Relaxed crystal structures

Sc2Co6B (I4/mmm), relaxed in r2SCAN:
{"group": "I4/mmm", "cell": {"a": 5.208, "c": 7.86}, "sites": [["Sc", "4d", 0, 0.5, 0.25], ["Co", "4e", 0, 0, 0.2491], ["Co", "8h", 0.2683, 0.2683, 0], ["B", "2a", 0, 0, 0]]}

Sc2MnB6 (Pbam), relaxed in r2SCAN:
{"group": "Pbam", "cell": {"a": 8.847, "b": 11.153, "c": 3.331}, "sites": [["Sc", "4g", 0.8198, 0.0851, 0], ["Sc", "4g", 0.4434, 0.1285, 0], ["Mn", "4g", 0.1394, 0.1802, 0], ["B", "4h", 0.0529, 0.0656, 0.5], ["B", "4h", 0.2507, 0.0792, 0.5], ["B", "4h", 0.2936, 0.2363, 0.5], ["B", "4h", 0.1307, 0.3169, 0.5], ["B", "4h", 0.4799, 0.2881, 0.5], ["B", "4h", 0.102, 0.472, 0.5]]}
